Relaxed structures from a DFT study of Cl on O's site in a stack of amorphous SiO2 between Ru(0001) electrodes with 1.1 more O per nm²

They can include metastable forms and reference structures, such as a clean host or a free molecule. Learned potentials proposed many of the starting structures, and made any amorphous part.

A periodic cell (ClO73Ru75Si36), relaxed in r2SCAN:
185
Lattice="9.7515 0 0 0.3751 9.7442 0 0.5397 -0.2174 29.5115" pbc="T T T"
Ru 9.448 0.586 0.128
Ru 2.28 1.277 0.064
Ru 4.92 1.955 0.054
Ru 7.555 2.6 0.103
Ru 0.389 3.246 0.069
Ru 3.079 3.908 0.085
Ru 5.706 4.536 0.116
Ru 8.33 5.149 0.069
Ru 1.236 5.839 0.114
Ru 3.781 6.423 0.091
Ru 6.456 7.092 0.126
Ru 9.087 7.78 0.132
Ru 4.581 9.013 0.117
Ru 7.202 9.696 0.13
Ru 1.941 8.449 0.157
Ru 3.81 0.851 2.125
Ru 6.437 1.505 2.124
Ru 1.939 2.8 2.106
Ru 4.56 3.437 2.125
Ru 1.189 0.211 2.17
Ru 9.075 2.146 2.165
Ru 7.194 4.099 2.152
Ru 9.815 4.735 2.158
Ru 2.699 5.388 2.185
Ru 5.324 6.045 2.158
Ru 7.936 6.688 2.161
Ru 0.779 7.323 2.204
Ru 3.46 7.979 2.185
Ru 6.081 8.637 2.172
Ru 8.703 9.288 2.171
Ru 6.824 -0.002 4.308
Ru 9.45 0.651 4.304
Ru 2.334 1.303 4.29
Ru 4.956 1.934 4.289
Ru 7.572 2.582 4.315
Ru 0.456 3.236 4.32
Ru 3.077 3.875 4.303
Ru 5.701 4.535 4.305
Ru 8.331 5.186 4.334
Ru 1.196 5.822 4.303
Ru 3.833 6.481 4.315
Ru 6.449 7.126 4.32
Ru 9.075 7.782 4.324
Ru 1.952 8.431 4.301
Ru 4.582 9.09 4.297
Ru 1.201 0.206 6.436
Ru 0.84 7.33 6.446
Ru 3.457 8.015 6.441
Ru 8.707 9.315 6.438
Ru 3.822 0.86 6.459
Ru 6.432 1.501 6.475
Ru 9.079 2.156 6.455
Ru 1.965 2.805 6.453
Ru 4.579 3.456 6.468
Ru 7.195 4.11 6.458
Ru 9.816 4.757 6.466
Ru 2.691 5.399 6.463
Ru 5.333 6.033 6.48
Ru 7.956 6.675 6.473
Ru 6.073 8.661 6.455
Ru 6.843 -0.021 8.522
Ru 9.486 0.643 8.477
Ru 2.343 1.299 8.505
Ru 4.924 1.948 8.507
Ru 7.59 2.588 8.517
Ru 0.454 3.232 8.522
Ru 3.092 3.901 8.512
Ru 5.647 4.548 8.531
Ru 1.244 5.876 8.52
Ru 3.811 6.489 8.502
Ru 6.461 7.166 8.518
Ru 9.081 7.83 8.487
Ru 1.967 8.449 8.496
Ru 4.533 9.093 8.507
Ru 8.289 5.243 8.8
O 7.827 8.219 10.169
Cl 8.748 3.494 10.488
Si 8.077 6.708 10.825
O 9.507 6.68 11.677
O 6.847 6.549 11.925
O 5.495 8.796 12.486
O 2.68 0.431 12.749
O 4.322 6.374 12.853
Si 5.722 7.208 12.881
O 1.826 5.515 12.989
Si 0.677 6.69 13.007
O 1.474 8.087 13.222
Si 4.19 0.074 13.341
Si 3.293 5.462 13.729
O 4.936 1.442 13.813
O 4.011 4.004 13.905
Si 2.36 9.216 13.924
O 9.391 6.616 14.252
O 6.247 7.164 14.406
O 3.871 8.857 14.517
O 0.389 2.59 14.636
O 7.943 4.307 14.643
Si 4.357 2.66 14.759
O 1.174 0.221 15.108
O 2.946 6.044 15.212
O 2.965 2.123 15.343
Si 8.67 5.673 15.315
Si 9.022 3.394 15.47
Si 1.437 1.756 15.573
O 5.362 2.91 16.014
Si 6.28 7.15 16.012
O 9.752 4.744 16.112
O 7.706 6.451 16.337
O 6.292 8.649 16.604
O 8.485 2.419 16.672
O 5.063 6.306 16.682
Si 3.431 6.447 16.689
O 1.177 2.159 17.134
O 3.054 7.98 17.081
Si 5.635 2.626 17.601
O 6.309 1.168 17.849
Si 9.541 2.471 17.949
O 2.704 5.569 17.862
Si 6.195 9.394 18.035
O 6.602 3.711 18.295
O 4.214 2.72 18.37
O 4.669 9.506 18.541
O 9.208 3.908 18.649
Si 3.389 8.551 18.566
O 7.006 8.548 19.137
O 2.148 9.41 19.077
O 9.59 1.407 19.171
Si 7.742 4.328 19.247
O 7.41 5.905 19.302
Si 2.808 5.901 19.473
O 3.724 7.258 19.517
Si 1.203 0.909 19.925
Si 3.642 2.982 19.852
O 2.265 2.139 20.029
Si 7.526 7.333 20.048
O 3.396 4.56 20.124
O 9.087 7.594 20.302
O 1.526 6.302 20.364
O 7.759 3.724 20.757
O 4.773 2.611 20.968
Si 10.062 6.789 21.303
O 0.848 0.337 21.377
O 6.765 7.244 21.485
O 9.389 5.454 21.934
Si 8.517 4.105 22.132
O 3.546 1.046 22.529
Si 4.634 2.246 22.529
O 10.3 7.825 22.53
O 9.447 2.896 22.703
Si 1.279 9.263 22.761
Si 6.685 7.857 22.98
O 7.74 9.116 23.082
O 5.945 1.601 23.218
O 7.366 4.34 23.233
O 5.219 8.499 23.202
O 2.693 8.697 23.293
O 4.149 3.525 23.41
Si 4.031 9.522 23.528
O 0.505 0.646 23.878
Si 6.926 0.613 24.046
Si 9.513 2.075 24.113
O 6.928 6.727 24.122
O 8.048 1.608 24.608
Si 7.093 5.174 24.584
Si 4.23 4.121 24.92
O 3.776 0.462 24.992
O 3.333 5.43 25.162
O 10.101 3.055 25.277
O 5.755 4.545 25.254
O 6.673 9.55 25.295
O 8.288 4.976 25.648
O 3.626 2.973 25.931
O 0.991 5.516 26.235
Si 3.808 1.423 26.283
Si 9.646 4.31 26.258
Si 2.514 6.032 26.435
O 2.721 7.664 26.399
Si 5.964 -0.165 26.866
O 5.263 1.331 27.07
O 2.723 0.635 27.239
O 5.054 8.598 27.304
Si 3.339 8.691 27.533
O 7.675 9.284 27.655
O 9.441 3.786 27.791
O 3.065 5.465 27.875

A periodic cell (ClO73Ru75Si36), relaxed in r2SCAN:
185
Lattice="9.7515 0 0 0.3751 9.7442 0 0.5397 -0.2174 29.5115" pbc="T T T"
Ru 9.048 7.652 0.004
Ru 1.905 8.332 0.033
Ru 7.173 9.57 0.013
Ru 1.148 0.082 2.047
Ru 3.774 0.717 2.008
Ru 6.4 1.374 2.002
Ru 9.039 2.01 2.035
Ru 1.903 2.672 1.995
Ru 4.525 3.31 2.007
Ru 7.154 3.967 2.025
Ru 9.781 4.606 2.034
Ru 5.285 5.915 2.017
Ru 7.896 6.567 2.027
Ru 6.04 8.506 2.048
Ru 8.672 9.16 2.045
Ru 2.658 5.258 2.053
Ru 0.746 7.192 2.068
Ru 3.425 7.85 2.057
Ru 9.406 0.505 4.179
Ru 2.295 1.162 4.173
Ru 4.914 1.796 4.162
Ru 7.537 2.446 4.175
Ru 0.415 3.096 4.184
Ru 3.036 3.74 4.173
Ru 5.658 4.394 4.165
Ru 8.292 5.05 4.167
Ru 1.167 5.689 4.175
Ru 3.795 6.343 4.18
Ru 6.412 6.992 4.18
Ru 9.04 7.65 4.189
Ru 1.912 8.29 4.181
Ru 4.539 8.95 4.175
Ru 7.162 9.599 4.175
Ru 1.166 0.065 6.314
Ru 3.784 0.713 6.319
Ru 6.411 1.368 6.32
Ru 9.039 2.009 6.319
Ru 1.909 2.66 6.321
Ru 4.534 3.308 6.313
Ru 7.161 3.957 6.311
Ru 9.783 4.6 6.32
Ru 2.668 5.258 6.324
Ru 5.285 5.911 6.323
Ru 7.912 6.556 6.275
Ru 0.786 7.221 6.323
Ru 3.408 7.862 6.313
Ru 6.028 8.505 6.328
Ru 8.671 9.161 6.331
Ru 9.414 0.504 8.372
Ru 2.301 1.16 8.375
Ru 4.91 1.796 8.374
Ru 7.541 2.437 8.369
Ru 0.415 3.085 8.375
Ru 3.033 3.744 8.379
Ru 5.625 4.36 8.355
Ru 8.287 5.052 8.353
Ru 1.221 5.682 8.358
Ru 3.788 6.354 8.374
Ru 6.423 6.989 8.385
Ru 9.049 7.654 8.381
Ru 1.919 8.3 8.378
Ru 4.528 8.932 8.374
Ru 7.153 9.644 8.364
O 7.995 6.532 9.924
Si 8.189 6.193 11.493
Cl 8.181 4.167 11.725
O 9.631 6.767 11.96
O 6.942 6.818 12.274
O 5.568 9 12.678
O 2.728 0.613 12.884
O 4.385 6.595 13.057
O 1.931 5.65 13.236
Si 5.762 7.445 13.159
Si 0.811 6.834 13.28
O 1.582 8.243 13.411
Si 4.238 0.284 13.485
O 4.991 1.646 13.924
Si 3.409 5.638 13.935
O 4.156 4.203 14.057
Si 2.425 9.418 14.082
O 9.523 6.808 14.522
O 6.259 7.393 14.683
O 3.933 9.093 14.689
O 0.407 2.804 14.776
Si 4.42 2.838 14.89
O 7.974 4.56 14.883
O 1.213 0.432 15.238
O 2.992 2.354 15.439
O 3.074 6.204 15.42
Si 9.049 3.586 15.642
Si 8.761 5.88 15.574
Si 1.471 1.969 15.697
O 5.431 3.017 16.14
O 9.814 4.898 16.334
Si 6.346 7.328 16.28
O 7.813 6.702 16.567
O 8.511 2.566 16.803
O 5.174 6.411 16.933
Si 3.546 6.586 16.903
O 6.294 8.819 16.872
O 1.212 2.338 17.265
O 3.217 8.133 17.265
Si 5.65 2.768 17.732
O 2.758 5.726 18.043
O 6.343 1.339 18.069
Si 9.566 2.605 18.081
Si 6.241 9.57 18.298
O 4.19 2.861 18.428
O 6.595 3.889 18.378
O 9.222 4.029 18.794
Si 3.46 8.69 18.771
O 4.355 -0.083 18.853
O 2.175 9.54 19.165
O 9.605 1.516 19.276
Si 7.742 4.473 19.334
O 7.446 6.055 19.335
O 7.1 8.728 19.363
Si 2.865 6.017 19.66
O 3.752 7.393 19.73
Si 3.652 3.085 19.932
Si 1.214 1.015 20.034
O 2.265 2.26 20.143
Si 7.592 7.429 20.165
O 3.461 4.658 20.263
O 9.158 7.638 20.421
O 1.584 6.359 20.566
O 7.698 3.865 20.834
O 4.828 2.664 20.973
O 0.837 0.378 21.452
Si 10.085 6.827 21.46
O 6.824 7.216 21.578
O 9.399 5.489 22.064
Si 8.495 4.153 22.205
O 3.636 1.007 22.445
Si 4.685 2.238 22.515
O 9.401 2.888 22.686
O 10.284 7.872 22.682
Si 1.294 9.301 22.834
Si 6.72 7.867 23.052
O 7.775 9.13 23.094
O 6.023 1.632 23.173
O 5.239 8.477 23.223
O 7.356 4.357 23.321
O 2.722 8.718 23.29
O 4.149 3.469 23.427
Si 4.069 9.528 23.5
O 0.562 0.698 23.944
Si 6.96 0.639 24.038
Si 9.522 2.105 24.116
O 6.955 6.761 24.214
O 8.077 1.612 24.645
Si 7.053 5.2 24.656
O 3.795 0.538 24.927
Si 4.184 4.116 24.914
O 3.225 5.394 25.049
O 6.266 -0.165 25.242
O 10.118 3.135 25.216
O 5.681 4.606 25.28
O 8.214 4.959 25.74
O 3.622 2.985 25.967
Si 9.628 4.335 26.233
O 0.912 5.585 26.184
Si 3.803 1.424 26.266
Si 2.458 6.046 26.33
O 2.689 7.67 26.262
Si 6.315 9.522 26.81
O 5.252 1.282 27.064
O 2.698 0.599 27.16
O 5.017 8.544 27.181
Si 3.307 8.65 27.434
O 7.664 9.153 27.539
O 9.477 3.715 27.725
O 3.032 5.454 27.741
Ru 5.424 1.608 29.443
Ru 9.95 0.241 29.508
Ru 2.774 0.945 29.464
Ru 8.06 2.247 29.498
Ru 0.901 2.908 29.462
Ru 3.584 3.557 29.481
Ru 6.206 4.188 29.495
Ru 8.83 4.808 29.463
Ru 1.747 5.496 29.496
Ru 4.282 6.082 29.471
Ru 6.959 6.745 29.506
Ru 5.086 8.666 29.503

A periodic cell (ClO73Ru75Si36), relaxed in r2SCAN:
185
Lattice="9.7515 0 0 0.3751 9.7442 0 0.5397 -0.2174 29.5115" pbc="T T T"
Ru 4.863 1.928 0.046
Ru 9.389 0.56 0.121
Ru 2.219 1.254 0.058
Ru 7.492 2.574 0.094
Ru 0.336 3.22 0.063
Ru 3.013 3.88 0.085
Ru 5.646 4.505 0.109
Ru 8.271 5.119 0.064
Ru 1.18 5.81 0.108
Ru 3.72 6.399 0.084
Ru 6.398 7.066 0.122
Ru 9.028 7.756 0.128
Ru 1.886 8.428 0.145
Ru 4.526 8.982 0.111
Ru 7.146 9.667 0.133
Ru 3.746 0.821 2.12
Ru 6.378 1.477 2.118
Ru 1.88 2.771 2.1
Ru 4.496 3.412 2.122
Ru 7.134 4.072 2.135
Ru 1.128 0.186 2.161
Ru 9.012 2.115 2.162
Ru 9.753 4.712 2.152
Ru 2.634 5.359 2.181
Ru 5.26 6.017 2.152
Ru 7.877 6.66 2.157
Ru 0.721 7.295 2.197
Ru 3.399 7.951 2.176
Ru 6.019 8.609 2.166
Ru 8.64 9.261 2.169
Ru 6.758 -0.03 4.307
Ru 9.386 0.621 4.302
Ru 2.27 1.27 4.289
Ru 4.887 1.902 4.279
Ru 7.508 2.556 4.296
Ru 0.39 3.209 4.299
Ru 3.014 3.847 4.305
Ru 5.637 4.505 4.299
Ru 8.262 5.157 4.327
Ru 1.129 5.789 4.307
Ru 3.768 6.447 4.313
Ru 6.384 7.1 4.308
Ru 9.007 7.751 4.322
Ru 1.89 8.407 4.294
Ru 4.52 9.057 4.293
Ru 1.134 0.17 6.434
Ru 3.757 0.826 6.448
Ru 7.129 4.069 6.407
Ru 0.784 7.309 6.428
Ru 3.385 7.984 6.446
Ru 8.635 9.284 6.423
Ru 6.381 1.467 6.474
Ru 9.013 2.135 6.458
Ru 1.884 2.779 6.45
Ru 4.507 3.421 6.46
Ru 9.731 4.726 6.469
Ru 2.62 5.365 6.46
Ru 5.257 6.008 6.48
Ru 7.899 6.635 6.48
Ru 6.011 8.631 6.453
Ru 6.801 -0.05 8.533
Ru 9.403 0.662 8.479
Ru 2.252 1.273 8.504
Ru 4.837 1.876 8.486
Ru 7.532 2.548 8.515
Ru 0.423 3.207 8.502
Ru 3.003 3.869 8.502
Ru 5.597 4.505 8.542
Ru 1.137 5.819 8.516
Ru 3.731 6.453 8.498
Ru 6.34 7.119 8.488
Ru 9.019 7.808 8.465
Ru 1.915 8.421 8.489
Ru 4.488 9.051 8.507
Ru 8.229 5.279 8.859
O 8.135 8.375 10.254
Cl 7.028 3.828 10.465
Si 8.234 6.828 10.842
O 9.642 6.682 11.703
O 6.965 6.677 11.902
O 5.582 8.867 12.492
O 2.761 0.481 12.768
O 4.446 6.425 12.856
Si 5.833 7.284 12.881
O 1.953 5.551 12.997
Si 0.799 6.717 13.033
O 1.581 8.122 13.246
Si 4.273 0.129 13.354
Si 3.418 5.512 13.732
O 5.017 1.494 13.826
O 4.134 4.056 13.906
Si 2.452 9.261 13.945
O 9.513 6.645 14.277
O 6.357 7.23 14.408
O 3.966 8.909 14.533
O 0.443 2.622 14.641
O 8.016 4.361 14.654
Si 4.435 2.71 14.768
O 1.263 0.265 15.127
O 3.054 6.087 15.214
O 3.025 2.199 15.336
Si 8.763 5.715 15.332
Si 9.082 3.43 15.478
Si 1.505 1.807 15.579
O 5.429 2.942 16.032
Si 6.374 7.202 16.015
O 9.825 4.767 16.133
O 7.803 6.509 16.344
O 6.369 8.697 16.617
O 8.54 2.453 16.676
O 5.161 6.351 16.684
Si 3.528 6.483 16.696
O 1.237 2.206 17.14
O 3.137 8.011 17.089
Si 5.687 2.654 17.617
O 6.372 1.204 17.877
O 2.795 5.601 17.863
Si 9.596 2.506 17.953
Si 6.259 9.428 18.053
O 6.646 3.747 18.301
O 4.26 2.738 18.378
Si 3.45 8.583 18.577
O 4.733 9.535 18.56
O 9.257 3.938 18.66
O 2.205 9.448 19.068
O 9.64 1.434 19.169
O 7.064 8.579 19.155
Si 7.788 4.355 19.252
O 7.449 5.93 19.304
Si 2.867 5.927 19.478
O 3.769 7.293 19.538
Si 1.249 0.934 19.927
Si 3.687 3.006 19.858
O 2.305 2.171 20.039
O 3.455 4.585 20.129
Si 7.573 7.353 20.055
O 9.138 7.6 20.3
O 1.574 6.309 20.366
O 7.793 3.742 20.757
O 4.813 2.626 20.975
Si 10.105 6.79 21.304
O 0.888 0.343 21.37
O 6.812 7.257 21.492
O 9.43 5.458 21.938
Si 8.544 4.116 22.136
O 3.579 1.037 22.509
Si 4.655 2.247 22.53
O 10.327 7.831 22.53
O 9.46 2.899 22.711
Si 1.304 9.27 22.757
Si 6.712 7.864 22.988
O 7.761 9.125 23.101
O 5.965 1.613 23.23
O 7.382 4.353 23.226
O 5.241 8.498 23.203
O 2.715 8.7 23.292
O 4.141 3.515 23.412
Si 4.053 9.523 23.521
O 0.522 0.65 23.874
Si 6.938 0.62 24.062
Si 9.527 2.074 24.119
O 6.947 6.733 24.13
O 8.066 1.607 24.625
Si 7.093 5.175 24.58
Si 4.221 4.118 24.918
O 3.784 0.475 24.981
O 5.746 4.554 25.238
O 3.313 5.42 25.16
O 6.293 -0.182 25.304
O 10.113 3.054 25.284
O 8.275 4.959 25.654
O 3.627 2.973 25.939
O 0.97 5.513 26.241
Si 3.794 1.419 26.284
Si 9.634 4.301 26.262
Si 2.495 6.025 26.431
O 2.696 7.657 26.39
Si 5.939 -0.178 26.871
O 5.239 1.317 27.092
O 2.694 0.624 27.218
O 5.024 8.586 27.293
Si 3.308 8.685 27.526
O 7.649 9.259 27.66
O 9.413 3.773 27.79
O 3.041 5.458 27.873

A periodic cell (ClO73Ru75Si36), relaxed in r2SCAN:
185
Lattice="9.7515 0 0 0.3751 9.7442 0 0.5397 -0.2174 29.5115" pbc="T T T"
Ru 1.93 8.259 0.023
Ru 7.195 9.494 0.003
Ru 1.175 0.003 2.038
Ru 3.799 0.641 2.005
Ru 6.426 1.293 1.999
Ru 9.062 1.934 2.031
Ru 1.926 2.595 1.995
Ru 4.553 3.233 2.007
Ru 7.178 3.889 2.024
Ru 9.805 4.53 2.031
Ru 2.685 5.181 2.045
Ru 5.311 5.836 2.017
Ru 7.922 6.489 2.029
Ru 3.449 7.772 2.049
Ru 6.066 8.427 2.04
Ru 8.695 9.078 2.037
Ru 0.772 7.114 2.067
Ru 9.434 0.428 4.17
Ru 2.323 1.08 4.164
Ru 4.943 1.716 4.158
Ru 7.56 2.364 4.171
Ru 0.443 3.017 4.175
Ru 3.064 3.661 4.17
Ru 5.688 4.314 4.168
Ru 8.32 4.965 4.178
Ru 1.189 5.605 4.171
Ru 3.824 6.264 4.172
Ru 6.437 6.908 4.181
Ru 9.069 7.566 4.186
Ru 1.938 8.211 4.169
Ru 4.567 8.872 4.167
Ru 7.188 9.517 4.175
Ru 1.192 -0.021 6.303
Ru 3.814 0.629 6.313
Ru 6.435 1.277 6.334
Ru 9.067 1.931 6.308
Ru 1.937 2.576 6.312
Ru 4.567 3.228 6.318
Ru 7.177 3.876 6.306
Ru 9.817 4.527 6.318
Ru 2.688 5.179 6.325
Ru 5.31 5.822 6.32
Ru 7.942 6.466 6.301
Ru 0.828 7.125 6.306
Ru 3.437 7.783 6.31
Ru 6.054 8.422 6.309
Ru 8.699 9.078 6.307
Ru 9.049 7.569 8.348
Ru 9.453 0.448 8.357
Ru 2.322 1.066 8.373
Ru 4.938 1.726 8.369
Ru 7.556 2.332 8.355
Ru 0.473 2.992 8.361
Ru 3.052 3.664 8.372
Ru 5.66 4.291 8.364
Ru 8.311 4.903 8.393
Ru 1.24 5.611 8.365
Ru 3.806 6.261 8.369
Ru 6.475 6.923 8.373
Ru 1.957 8.216 8.37
Ru 4.53 8.859 8.369
Ru 7.197 9.535 8.363
O 7.799 7.62 10.067
Cl 8.199 4.702 10.908
Si 8.125 6.751 11.363
O 9.596 7.057 11.959
O 6.905 6.857 12.39
O 5.532 9.086 12.694
O 2.695 0.71 12.94
O 4.312 6.698 13.066
O 1.853 5.765 13.22
Si 5.694 7.534 13.202
Si 0.76 6.977 13.291
Si 4.219 0.388 13.504
O 1.573 8.345 13.506
O 4.975 1.759 13.912
Si 3.331 5.732 13.93
O 4.089 4.3 14.052
Si 2.425 9.518 14.159
O 9.44 6.906 14.502
O 6.158 7.483 14.73
O 3.946 9.208 14.734
O 0.424 2.851 14.77
O 7.983 4.58 14.787
Si 4.401 2.943 14.888
O 1.225 0.509 15.336
O 2.998 6.28 15.423
O 2.997 2.437 15.473
Si 8.707 5.919 15.518
Si 9.044 3.636 15.604
Si 1.478 2.061 15.741
O 5.423 3.121 16.13
O 9.783 4.966 16.281
Si 6.285 7.347 16.316
O 7.734 6.667 16.541
O 8.503 2.645 16.79
Si 3.478 6.645 16.909
O 5.1 6.436 16.951
O 6.296 8.817 16.951
O 1.204 2.48 17.29
O 3.182 8.201 17.259
Si 5.624 2.833 17.721
O 6.309 1.394 18.04
Si 9.541 2.725 18.081
O 2.681 5.8 18.052
Si 5.842 -0.114 18.337
O 4.166 2.917 18.422
O 6.566 3.945 18.381
O 9.179 4.152 18.776
Si 3.416 8.771 18.761
O 4.322 -0.018 18.861
O 1.763 -0.091 19.113
O 9.582 1.64 19.283
Si 7.696 4.573 19.325
O 7.36 6.15 19.309
O 7.068 8.838 19.45
Si 2.828 6.082 19.667
O 3.68 7.479 19.733
Si 3.645 3.156 19.93
Si 1.192 1.109 20.021
O 2.25 2.346 20.155
O 3.482 4.737 20.244
Si 7.556 7.493 20.183
O 9.133 7.65 20.407
O 1.556 6.372 20.599
O 7.67 3.972 20.827
O 4.816 2.719 20.971
O 0.83 0.429 21.422
Si 10.055 6.868 21.473
O 6.815 7.231 21.602
O 9.372 5.546 22.113
Si 8.463 4.21 22.209
O 3.649 1.02 22.422
Si 4.683 2.262 22.506
O 9.363 2.928 22.657
O 10.256 7.939 22.668
Si 1.286 9.356 22.809
Si 6.709 7.888 23.074
O 7.761 9.152 23.091
O 6.027 1.66 23.156
O 5.222 8.486 23.236
O 7.327 4.384 23.333
O 2.707 8.757 23.264
O 4.137 3.472 23.438
Si 4.062 9.551 23.489
O 0.565 0.756 23.915
Si 6.957 0.668 24.03
Si 9.508 2.152 24.09
O 6.945 6.787 24.239
O 8.076 1.639 24.635
Si 7.032 5.222 24.675
O 3.787 0.563 24.915
Si 4.167 4.118 24.924
O 3.189 5.383 25.039
O 6.262 -0.136 25.233
O 10.11 3.185 25.18
O 5.657 4.63 25.293
O 8.19 4.971 25.759
O 3.624 2.985 25.985
Si 9.618 4.356 26.229
O 0.887 5.619 26.191
O 2.697 7.671 26.246
Si 3.805 1.421 26.271
Si 2.443 6.052 26.323
Si 6.325 9.517 26.803
O 5.252 1.27 27.073
O 2.71 0.576 27.162
O 5.036 8.523 27.163
Si 3.328 8.63 27.429
O 7.68 9.156 27.522
O 9.499 3.698 27.707
O 3.025 5.452 27.724
Ru 5.45 1.541 29.442
Ru 9.973 0.165 29.505
Ru 2.797 0.873 29.463
Ru 8.08 2.171 29.496
Ru 0.929 2.839 29.457
Ru 3.611 3.478 29.487
Ru 6.23 4.113 29.494
Ru 8.855 4.729 29.464
Ru 1.774 5.421 29.492
Ru 4.308 6.005 29.46
Ru 6.985 6.67 29.502
Ru 9.608 7.362 29.508
Ru 5.11 8.593 29.495

A periodic cell (O74Ru75Si36), relaxed in r2SCAN:
185
Lattice="9.7515 0 0 0.3751 9.7442 0 0.5397 -0.2174 29.5115" pbc="T T T"
Ru 9.437 0.61 0.127
Ru 2.271 1.298 0.064
Ru 4.91 1.979 0.054
Ru 7.547 2.626 0.106
Ru 0.378 3.27 0.07
Ru 3.068 3.933 0.083
Ru 5.693 4.558 0.114
Ru 8.321 5.171 0.07
Ru 1.225 5.863 0.111
Ru 3.769 6.447 0.093
Ru 6.448 7.121 0.128
Ru 9.076 7.805 0.134
Ru 4.569 9.035 0.119
Ru 7.193 9.721 0.132
Ru 1.932 8.472 0.158
Ru 3.8 0.876 2.122
Ru 6.426 1.531 2.126
Ru 1.929 2.825 2.105
Ru 4.549 3.462 2.122
Ru 1.177 0.237 2.171
Ru 9.063 2.173 2.165
Ru 7.183 4.124 2.155
Ru 9.804 4.761 2.158
Ru 2.686 5.414 2.184
Ru 5.313 6.07 2.159
Ru 7.925 6.712 2.16
Ru 0.769 7.348 2.205
Ru 3.448 8.005 2.187
Ru 6.071 8.663 2.17
Ru 8.692 9.317 2.171
Ru 6.813 0.022 4.313
Ru 9.439 0.675 4.301
Ru 2.322 1.327 4.287
Ru 4.942 1.962 4.29
Ru 7.56 2.607 4.325
Ru 0.443 3.263 4.325
Ru 3.068 3.903 4.302
Ru 5.685 4.561 4.302
Ru 8.32 5.211 4.335
Ru 1.188 5.849 4.298
Ru 3.824 6.505 4.316
Ru 6.434 7.152 4.317
Ru 9.064 7.813 4.321
Ru 1.938 8.459 4.306
Ru 4.569 9.118 4.297
Ru 1.191 0.245 6.442
Ru 1.956 2.833 6.432
Ru 7.94 6.719 6.443
Ru 0.827 7.361 6.442
Ru 3.444 8.046 6.443
Ru 8.695 9.346 6.445
Ru 3.81 0.889 6.463
Ru 6.418 1.527 6.46
Ru 9.067 2.188 6.461
Ru 4.568 3.484 6.471
Ru 7.178 4.14 6.458
Ru 9.811 4.791 6.463
Ru 2.679 5.429 6.467
Ru 5.322 6.066 6.477
Ru 6.057 8.686 6.457
Ru 6.831 0.017 8.517
Ru 9.47 0.66 8.484
Ru 2.33 1.339 8.505
Ru 4.926 1.986 8.506
Ru 3.06 3.929 8.512
Ru 5.612 4.574 8.536
Ru 1.244 5.915 8.522
Ru 3.803 6.521 8.501
Ru 6.484 7.202 8.52
Ru 9.058 7.849 8.482
Ru 1.948 8.49 8.498
Ru 4.511 9.127 8.508
Ru 7.618 2.68 8.553
Ru 0.379 3.308 8.559
Ru 8.293 5.216 8.807
O 8.721 3.615 9.971
O 7.796 8.129 10.158
Si 8.084 6.626 10.843
O 9.516 6.64 11.687
O 6.852 6.492 11.942
O 5.512 8.756 12.495
O 2.7 0.396 12.747
O 4.329 6.339 12.864
Si 5.733 7.166 12.893
O 1.835 5.484 13.002
Si 0.687 6.658 13.015
O 1.486 8.058 13.217
Si 4.206 0.036 13.347
Si 3.301 5.427 13.74
O 4.95 1.405 13.82
O 4.016 3.968 13.912
Si 2.372 9.185 13.921
O 9.404 6.599 14.264
O 6.257 7.126 14.418
O 3.88 8.822 14.52
O 0.411 2.57 14.642
O 7.958 4.287 14.651
Si 4.37 2.626 14.763
O 1.184 0.194 15.103
O 2.959 6.012 15.223
Si 8.685 5.652 15.325
O 2.984 2.082 15.355
Si 9.041 3.374 15.472
Si 1.452 1.726 15.577
O 5.378 2.885 16.015
Si 6.291 7.12 16.023
O 9.77 4.722 16.118
O 7.721 6.428 16.349
O 6.298 8.623 16.607
O 8.501 2.398 16.673
O 5.075 6.277 16.696
Si 3.444 6.42 16.699
O 1.19 2.128 17.139
O 3.07 7.955 17.088
Si 5.649 2.603 17.602
O 6.322 1.144 17.85
O 2.711 5.548 17.874
Si 9.554 2.447 17.951
Si 6.208 9.37 18.036
O 6.615 3.687 18.299
O 4.227 2.698 18.371
Si 3.402 8.528 18.573
O 4.685 9.482 18.552
O 9.223 3.885 18.653
O 7.027 8.527 19.134
O 2.162 9.391 19.08
O 9.601 1.386 19.175
Si 7.757 4.305 19.249
O 7.424 5.882 19.306
Si 2.82 5.879 19.484
O 3.733 7.237 19.527
Si 1.215 0.889 19.928
Si 3.655 2.962 19.853
O 2.276 2.121 20.03
Si 7.541 7.313 20.048
O 3.412 4.538 20.13
O 9.103 7.572 20.305
O 1.541 6.277 20.383
O 7.773 3.705 20.761
O 4.787 2.59 20.968
Si 10.073 6.769 21.313
O 0.861 0.318 21.38
O 6.777 7.232 21.485
O 9.396 5.439 21.947
Si 8.526 4.087 22.137
O 3.552 1.033 22.53
Si 4.64 2.233 22.53
O 10.306 7.81 22.538
O 9.455 2.88 22.712
Si 1.286 9.247 22.766
Si 6.693 7.846 22.979
O 7.745 9.107 23.084
O 5.95 1.592 23.226
O 7.371 4.321 23.237
O 5.226 8.486 23.202
O 2.7 8.682 23.298
O 4.152 3.518 23.404
Si 4.038 9.508 23.529
O 0.513 0.632 23.884
Si 6.929 0.601 24.051
Si 9.519 2.059 24.121
O 6.939 6.715 24.119
O 8.054 1.592 24.616
Si 7.096 5.162 24.582
Si 4.229 4.116 24.913
O 3.781 0.452 24.992
O 3.332 5.425 25.16
O 10.102 3.043 25.287
O 5.753 4.541 25.251
O 6.674 9.538 25.299
O 8.287 4.964 25.653
O 3.622 2.968 25.923
O 0.991 5.508 26.236
Si 3.806 1.42 26.277
Si 9.646 4.302 26.261
Si 2.513 6.028 26.433
O 2.716 7.662 26.397
Si 5.959 -0.167 26.868
O 5.261 1.331 27.065
O 2.716 0.637 27.233
O 5.046 8.6 27.31
Si 3.329 8.694 27.53
O 7.67 9.286 27.66
O 9.436 3.79 27.798
O 3.063 5.47 27.878
